Relaxed structures: amorphous C45Si26B20N9 at 2.850 g/cm³

A learned potential made each cell by melting and quenching, and DFT then relaxed it at 0 K.

A cell of the glass, at a fixed density (B19C44N9Si25), relaxed in r2SCAN+rVV10:
97
Lattice="9.691 0 0 0 9.691 0 0 0 9.691" pbc="T T T"
C 5.719 6.02 0.069
Si 8.547 2.639 0.233
C 0.952 6.114 0.248
Si 0.83 8.966 0.226
B 6.371 0.809 0.542
Si 7.587 8.118 0.469
N 6.949 2.117 0.57
B 7.613 5.295 0.621
Si 2.051 3.559 0.798
B 9.684 4.926 0.772
C 1.657 7.267 0.79
C 2.733 1.749 1.039
C 4.882 3.443 1.092
B 6.337 3.161 1.38
C 5.072 6.364 1.419
Si 4.476 8.35 1.628
C 5.516 0.301 1.742
Si 3.789 4.864 1.677
N 0.536 9.537 1.797
C 9.535 2.569 1.915
C 0.529 3.997 1.903
Si 4.367 1.828 1.967
C 7.117 5.101 2.021
Si 1.289 1.383 2.169
B 1.878 7.506 2.332
C 7.661 8.398 2.349
C 6.086 6.066 2.628
B 6.744 0.018 2.678
C 7.011 3.757 2.669
B 3.267 8.105 3.142
Si 9.46 8.614 3.089
Si 8.152 2.469 3.25
B 6.867 7.353 3.244
C 2.88 4.554 3.339
Si 1.062 5.064 3.346
C 0.788 6.985 3.32
B 5.721 3.793 3.551
C 2.176 1.735 3.747
C 4.662 2.649 3.709
B 3.155 2.993 3.703
C 7.085 0.933 3.835
C 5.591 5.272 3.949
Si 2.995 0.081 4.243
Si 3.86 5.511 4.537
C 0.106 0.017 4.619
C 3.45 7.256 4.554
Si 5.58 1.514 4.818
C 6.713 7.366 4.837
B 1.347 1.271 4.998
B 6.635 5.793 4.959
Si 1.494 7.44 5.016
C 0.55 4.583 5.057
Si 8.292 0.749 5.213
C 8.475 2.602 5.165
C 4.513 0.164 5.417
B 0.168 3.135 5.421
Si 4.914 8.025 5.435
B 1.413 9.295 5.469
C 7.405 3.426 5.698
B 9.136 5.462 5.694
C 7.655 4.888 5.919
C 6.226 2.773 6.08
C 9.562 6.919 6.105
C 1.256 2.357 6.215
N 3.474 5.004 6.184
Si 7.883 7.812 6.183
Si 1.923 4.165 6.272
N 7.828 9.497 6.636
B 3.999 0.402 6.925
N 4.972 7.465 7.116
C 5.5 3.348 7.159
C 7.007 5.341 7.193
Si 2.209 9.001 7.27
Si 3.918 6.117 7.479
C 5.927 4.648 7.653
C 7.527 6.494 7.916
Si 9.342 6.812 7.932
Si 0.93 1.878 7.977
C 1.378 4.592 7.978
C 4.013 1.435 8.065
C 4.619 2.716 8.093
C 2.395 6.978 8.103
Si 8.169 0.169 8.24
Si 4.814 8.84 8.2
N 8.929 1.665 8.527
C 1.324 5.969 8.535
C 1.666 0.356 8.722
C 1.403 3.489 8.781
C 5.036 5.15 8.768
N 9.07 8.384 9.04
B 4.649 3.681 9.295
N 6.799 9.483 9.255
B 3.093 0.81 9.367
C 6.99 6.589 9.368
B 2.745 7.682 9.427
N 8.568 4.367 9.661
C 3.773 8.794 9.68

A cell of the glass, at a fixed density (B21C46N9Si27), relaxed in r2SCAN+rVV10:
103
Lattice="9.8971 0 0 0 9.8971 0 0 0 9.8971" pbc="T T T"
N 9.42 7.031 0
N 6.72 6.582 0.068
C 8.056 9.742 0.157
C 6.053 1.192 0.379
C 2.241 3.015 0.474
C 6.739 9.756 0.556
B 2.527 4.445 0.68
Si 1.694 9.689 0.791
B 2.999 6.352 1.008
C 8.982 3.902 1.094
Si 8.007 6.531 1.127
B 0.515 6.964 1.141
C 3.871 7.697 1.22
C 5.731 4.245 1.51
Si 9.024 2.19 1.561
C 1.382 8.072 1.631
Si 5.541 2.459 1.77
B 6.354 8.773 1.775
C 5.131 7.803 1.903
C 8.75 5.08 2.034
C 3.035 5.224 2.04
Si 2.419 2.355 2.096
N 1.708 0.762 2.207
C 0.192 5.923 2.22
B 2.749 7.938 2.286
C 7.614 7.908 2.331
N 4.012 2.243 2.652
Si 4.746 5.137 2.79
B 0.18 7.654 2.811
C 8.806 8.554 2.813
C 5.358 6.931 3.023
Si 1.56 4.976 3.082
B 8.542 0.099 3.25
N 1.495 3.282 3.242
Si 6.503 0.147 3.407
C 8.903 1.596 3.374
N 6.249 1.932 3.449
B 6.864 6.998 3.422
B 8.172 4.93 3.557
Si 1.81 9.811 3.677
C 2.851 8.276 3.79
Si 4.668 2.57 4.222
B 7.588 2.208 4.283
Si 0.541 2.318 4.259
Si 1.303 7.354 4.398
Si 4.572 8.004 4.428
C 5.043 4.401 4.524
C 7.488 6.102 4.455
C 7.777 3.751 4.56
B 6.602 4.711 4.642
N 5.527 9.419 4.625
N 1.569 5.674 4.674
C 1.458 0.923 5.058
B 2.84 0.605 5.749
N 7.273 1.343 5.655
C 4.031 1.652 5.71
B 8.853 4.11 5.689
C 0.25 3.262 5.805
C 8.025 6.561 5.874
C 0.459 8.176 5.858
Si 5.671 0.641 5.989
C 4.674 7.193 5.985
Si 1.348 4.753 6.14
Si 4.442 5.333 6.083
B 8.874 7.935 6.23
B 0.529 1.764 6.455
C 8.814 5.394 6.544
Si 6.385 6.94 6.716
C 1.614 8.395 6.729
C 2.817 9.159 6.71
Si 8.493 0.945 6.875
C 2.965 4.61 6.979
B 0.812 7.154 6.993
Si 3.246 2.788 7.158
B 4.266 8.351 7.182
C 0.232 5.801 7.277
C 8.257 8.895 7.362
C 5.668 5.422 7.522
C 5.487 9.526 7.498
C 6.77 8.547 7.631
C 1.604 1.984 7.655
Si 8.18 3.865 8.139
Si 1.986 0.267 8.223
C 6.379 4.301 8.251
C 4.527 2.444 8.352
B 3.163 5.375 8.385
C 8.141 1.91 8.467
C 5.754 3.013 8.52
C 4.581 5.974 8.579
C 4.401 7.514 8.596
Si 4.721 0.735 8.998
B 6.754 2.019 9.134
Si 0.462 5.631 9.101
Si 9.151 8.667 9.09
C 0.51 0.054 9.308
Si 0.887 2.721 9.264
Si 6.145 8.049 9.257
B 9.048 1.085 9.622
C 9.456 4.118 9.551
C 2.239 5.716 9.599
C 3.184 9.752 9.577
B 3.75 8.312 9.704
Si 5.79 5.124 9.849

A cell of the glass, at a fixed density (B19C44N9Si25), relaxed in r2SCAN+rVV10:
97
Lattice="9.691 0 0 0 9.691 0 0 0 9.691" pbc="T T T"
C 2.231 4.53 0.008
B 2.945 5.867 0.048
Si 5.012 8.695 0.051
B 3.724 1.626 0.223
C 4.348 3.035 0.232
N 7.281 1.989 0.53
C 6.745 8.924 0.489
Si 0.585 4.036 0.645
Si 2.199 9.015 0.87
B 3.431 4.151 1.103
C 4.115 5.647 1.086
Si 5.842 2.643 1.187
B 6.945 0.668 1.29
C 2.672 1.093 1.297
B 7.664 8.073 1.414
C 9.098 9.002 1.363
Si 7.336 4.922 1.54
N 3.861 8.494 1.542
C 8.062 6.661 1.781
C 0.703 8.439 1.78
Si 1.382 2.282 1.872
N 5.633 1.115 1.957
C 8.966 4.16 2.143
C 8.243 0.086 2.161
N 6.149 3.932 2.228
Si 4.146 0.43 2.307
Si 3.744 6.886 2.368
C 0.765 7.309 2.529
C 2.452 3.82 2.629
C 0.096 5.163 2.713
C 1.951 6.453 2.699
C 1.555 5.107 2.836
C 9.206 6.534 2.806
C 0.087 1.76 3.095
B 8.41 0.974 3.336
B 9.129 3.196 3.377
Si 6.196 4.023 3.902
N 4.319 0.415 3.981
B 3.015 3.207 4.033
N 4.292 7.352 3.977
N 6.491 5.692 4.14
C 7.337 1.703 4.226
Si 1.044 0.956 4.434
Si 8.054 6.427 4.388
N 1.97 9.117 4.405
C 7.732 3.083 4.506
Si 5.456 1.547 4.577
C 4.62 3.239 4.553
Si 3.615 8.776 4.738
C 9.072 3.682 4.917
C 1.978 2.435 5.137
Si 5.228 6.433 5.069
B 1 8.524 5.262
C 8.951 5.126 5.448
C 9.642 9.671 5.535
C 7.557 7.739 5.636
Si 7.866 9.566 5.674
B 0.561 3.109 5.784
B 0.41 6 5.844
B 4.106 3.907 5.89
C 1.207 7.18 6.147
C 4.178 5.419 6.178
B 6.313 0.955 6.317
C 6.32 7.144 6.401
C 2.517 2.071 6.464
C 4.014 8.81 6.482
C 8.092 5.338 6.741
C 5.33 9.488 6.801
B 6.556 5.616 6.854
Si 2.67 6.182 6.945
C 3.387 3.045 6.99
B 7.94 6.988 7.016
B 0.363 0.223 7.08
B 5.214 7.963 7.191
C 1.833 1.102 7.336
C 0.458 3.26 7.318
C 5.201 4.949 7.359
C 6.199 1.989 7.568
Si 0.636 8.06 7.787
B 5.33 0.796 7.934
B 0.588 1.805 7.929
Si 1.972 4.166 7.884
Si 2.995 9.513 7.867
Si 8.657 4.146 8.012
Si 4.881 3.229 8.085
C 9.047 0.918 8.287
C 8.623 7.607 8.322
Si 7.701 2.197 8.586
C 3.12 6.99 8.62
C 4.653 7.386 8.586
C 2.133 8.199 8.86
C 4.278 0.521 9.003
N 9.516 5.078 9.216
Si 5.29 5.804 9.232
Si 8.365 9.171 9.249
C 6.918 5.195 9.491
Si 8.346 6.279 9.529

A cell of the glass, at a fixed density (B21C46N9Si27), relaxed in r2SCAN+rVV10:
103
Lattice="9.8971 0 0 0 9.8971 0 0 0 9.8971" pbc="T T T"
Si 0.631 2.294 0.098
C 4.771 6.607 0.069
Si 4.322 3.386 0.183
B 5.923 7.549 0.544
N 6.786 0.722 0.564
C 3.895 1.602 0.638
C 0.635 6.719 0.609
C 9.375 9.685 0.563
B 4.136 8.047 0.748
Si 1.595 5.035 0.769
Si 7.699 9.194 0.943
C 7.782 5.782 0.987
C 5.952 3.351 1.217
Si 7.725 3.843 1.217
C 3.327 4.459 1.292
Si 1.697 8.039 1.425
Si 5.61 1.534 1.5
B 9.255 6.341 1.547
C 6.525 6.411 1.498
Si 4.112 5.981 1.62
B 0.325 0.281 1.737
C 0.88 1.759 1.859
Si 2.749 1.62 2.144
C 3.334 7.548 2.109
C 1.226 4.463 2.412
B 5.549 4.08 2.528
B 2.651 3.892 2.565
C 5.731 5.692 2.573
N 7.65 8.844 2.676
N 8.343 3.623 2.849
C 0.842 9.128 2.785
Si 0.142 3.158 3.008
C 5.257 0.646 3.084
C 9.406 6.449 3.114
B 3.764 0.405 3.344
Si 9.127 8.256 3.446
B 3.358 2.963 3.713
Si 6.334 9.25 3.74
C 4.931 3.326 3.755
Si 1.138 5.68 3.755
C 6.013 6.459 3.815
B 1.861 9.895 3.816
Si 8.504 4.992 3.944
Si 3.588 7.752 3.879
N 5.416 7.675 4.058
N 2.562 6.443 4.528
C 3.176 9.399 4.533
C 1.416 1.255 4.674
Si 5.929 1.885 4.669
C 0.281 4.249 4.73
C 6.886 5.775 4.732
C 2.415 2.363 5.03
Si 5.591 4.358 5.043
N 6.778 0.407 5.121
C 8.871 8.417 5.269
B 1.604 3.674 5.521
C 0.48 0.912 5.599
N 6.692 3.197 5.647
C 3.577 0.152 5.833
B 0.151 9.34 5.795
C 3.423 1.616 5.911
N 4.341 4.807 6.075
Si 2.95 5.859 6.13
C 9.589 7.375 6.19
B 9.891 4.601 6.34
Si 7.594 9.38 6.331
Si 7.226 6.362 6.494
C 4.379 2.235 6.685
C 9.101 6.092 6.72
C 0.603 8.21 6.744
C 1.69 4.624 6.763
B 4.83 7.994 6.798
C 4.325 9.419 6.777
C 6.416 7.983 6.866
B 4.197 3.715 7.025
C 9.102 3.41 7.138
Si 9.769 1.63 7.183
Si 7.219 3.552 7.247
C 3.72 7.016 7.386
B 5.365 1.53 7.669
C 8.442 0.402 7.834
C 6.589 5.313 7.898
C 5.091 0.017 8.018
C 1.192 8.087 8.055
N 6.421 2.322 8.198
B 2.292 4.187 8.166
B 6.299 8.745 8.249
Si 4.768 5.747 8.346
C 9.302 6.069 8.285
B 2.69 7.814 8.309
C 3.848 4.129 8.461
C 0.96 0.995 8.67
Si 9.478 4.192 8.712
B 1.576 9.467 8.805
B 9.511 0.112 9.015
B 0.43 6.985 8.97
Si 7.674 6.372 9.109
Si 7.608 1.544 9.171
C 1.274 3.906 9.298
C 7.002 8.102 9.472
Si 4.169 0.029 9.666
C 2.793 8.647 9.673
C 8.7 2.915 9.878

A cell of the glass, at a fixed density (B19C44N9Si25), relaxed in r2SCAN+rVV10:
97
Lattice="9.691 0 0 0 9.691 0 0 0 9.691" pbc="T T T"
C 8.353 8.084 0.023
B 6.903 2.988 0.073
C 4.854 6.04 0.255
Si 2.532 7.722 0.255
B 6.063 0.657 0.406
C 1.428 9.229 0.679
C 5.77 5.062 0.786
C 1.506 6.402 0.828
Si 2.978 0.49 0.99
C 4.25 7.151 1.047
Si 8.99 4.129 1.129
C 5.269 8.28 1.147
C 8.677 1.385 1.325
C 7.831 2.688 1.262
Si 2.486 3.282 1.42
B 7.87 7.974 1.496
N 0.846 3.674 1.553
C 4.499 9.363 1.949
C 5.731 0.671 2.016
N 6.5 8.066 1.984
N 2.652 1.727 2.053
B 6.471 3.079 2.164
C 5.827 4.596 2.158
B 2.081 6.35 2.229
N 8.494 5.333 2.289
Si 0.679 9.154 2.407
C 9.397 1.094 2.459
C 3.633 6.793 2.451
B 9.443 6.395 2.643
C 8.995 7.873 2.568
C 5.62 1.964 2.746
N 2.944 4.131 2.792
B 6.481 9.265 2.856
Si 4.249 5.134 3.059
Si 1.251 4.153 3.199
Si 7.191 5.134 3.387
C 1.033 5.961 3.371
Si 3.707 8.375 3.496
Si 2.293 1.534 3.755
C 9.318 1.814 3.773
C 4.794 2.092 3.801
C 1.981 9.284 3.761
Si 8.163 7.913 4.192
C 0.795 2.659 4.279
N 6.958 6.615 4.285
C 7.054 9.432 4.34
C 3.824 2.249 4.645
Si 7.859 1.394 4.655
N 4.624 5.016 4.721
B 1.194 8.797 5.032
Si 0.701 6.045 5.139
Si 5.568 6.29 5.341
C 9.639 7.877 5.299
C 4.501 7.952 5.296
Si 7.518 4.185 5.613
B 0.74 3.538 5.711
Si 3.787 3.839 5.723
C 9.242 4.765 5.813
C 2.049 4.589 5.876
Si 6.048 8.926 5.867
C 7.606 2.285 6.266
B 3.41 8.452 6.33
C 2.04 9.147 6.283
C 6.43 5.367 6.699
N 5.357 0.419 6.889
B 8.977 1.722 7.038
Si 9.04 8.21 6.999
Si 6.061 1.964 7.22
C 0.4 2.748 7.226
C 7.171 7.983 7.204
C 4.785 3.355 7.253
B 1.309 0.301 7.37
Si 1.956 5.498 7.525
B 1.874 8.122 7.497
C 9.429 0.266 7.625
Si 9.527 4.412 7.606
B 7.079 6.482 7.552
C 0.744 7.159 7.818
B 5.572 4.679 7.928
B 3.601 6.506 7.971
C 3.358 7.993 7.958
C 1.583 2.525 8.061
C 2.133 1.278 8.216
Si 4.534 9.433 8.281
C 4.709 5.814 8.597
B 2.204 3.77 8.694
B 7.499 5.47 8.838
B 7.072 8.262 8.78
C 3.404 1.035 8.933
Si 4.36 2.592 8.863
C 6.102 1.876 9.149
C 8.92 5.051 9.188
C 6.454 4.415 9.39
Si 0.04 6.709 9.468
C 5.791 8.902 9.524
Si 9.376 0.064 9.592
N 3.257 3.673 9.666

A cell of the glass, at a fixed density (B21C46N9Si27), relaxed in r2SCAN+rVV10:
103
Lattice="9.8971 0 0 0 9.8971 0 0 0 9.8971" pbc="T T T"
C 7.51 0.021 0.017
B 9.888 1.25 0.063
C 9.093 4.456 0.146
C 8.448 8.576 0.084
C 2.649 3.439 0.333
Si 3.194 8.807 0.252
C 5.698 4.268 0.432
N 1.508 8.188 0.409
C 8.091 5.578 0.501
B 6.592 5.479 0.581
N 6.068 6.936 0.64
Si 2.995 1.732 0.686
Si 1.4 6.38 0.834
Si 0.129 9.272 0.896
C 3.132 5.882 1.187
Si 7.846 7.255 1.156
Si 5.517 0.197 1.374
C 7.312 0.593 1.402
C 9.38 2.064 1.447
B 9.743 3.608 1.413
N 4.612 1.731 1.605
Si 4.535 6.97 1.764
C 8.056 1.596 1.926
B 2.56 4.332 1.864
C 4.224 8.849 1.853
Si 5.331 3.355 1.952
N 2.219 1.285 2.124
C 0.855 4.35 2.452
C 0.507 5.897 2.455
Si 0.606 1.143 2.67
N 0.022 9.381 2.702
C 3.745 3.861 2.907
C 8.136 7.457 2.944
Si 3.468 2.045 3.082
C 7.53 2.1 3.196
C 6.564 3.068 3.238
C 4.962 6.315 3.421
C 9.167 6.356 3.351
B 8.984 8.662 3.597
B 0.434 3.58 3.795
B 4.542 4.847 3.844
B 0.791 6.57 3.764
Si 4.148 9.216 3.751
Si 6.554 7.191 3.971
C 0.602 2.048 4.221
C 3.671 1.033 4.532
C 7.865 1.506 4.499
Si 3.565 7.11 4.529
C 5.998 8.957 4.463
B 8.653 5.489 4.554
B 6.33 3.424 4.692
B 7.361 9.796 4.677
C 1.774 6.612 4.903
C 9.472 4.213 4.992
C 9.309 1.697 5.119
C 5.149 4.354 5.187
C 7.358 6.125 5.252
C 8.619 9.007 5.265
Si 2.001 1.594 5.393
C 7.33 2.582 5.553
B 4.449 1.643 5.74
C 8.887 3.025 5.84
Si 1.26 4.798 5.792
C 4.232 3.255 6.011
B 6.267 5.262 5.969
B 9.414 0.361 6.098
Si 1.963 8.18 6.142
C 2.63 3.428 6.192
C 3.877 7.71 6.228
C 1.331 0.089 6.276
Si 5.353 8.785 6.252
Si 7.944 7.534 6.396
C 5.136 0.641 6.729
Si 6.808 1.566 7.033
N 6.339 5.065 7.382
N 6.491 7.991 7.367
C 8.472 0.873 7.495
Si 5.027 3.921 7.541
Si 9.274 2.67 7.744
C 2.384 4.047 7.693
C 0.924 4.692 7.739
B 0.559 6.249 7.667
C 1.625 7.318 7.723
C 8.947 6.711 7.798
Si 3.385 6.809 7.767
Si 1.425 0.354 8.109
C 3.585 4.97 8.062
C 5.854 2.493 8.445
Si 7.76 5.331 8.352
Si 4.948 0.897 8.539
C 0.874 1.989 8.726
B 1.015 8.39 8.727
B 9.227 7.976 8.755
B 1.912 3.124 8.895
B 8.563 0.663 9.013
C 8.21 3.64 9.021
N 4.068 7.806 9.021
Si 5.784 8.005 8.994
N 3.271 0.532 9.324
B 0.484 5.079 9.33
B 6.684 3.32 9.409
C 6.026 9.69 9.541
Si 3.869 4.722 9.858
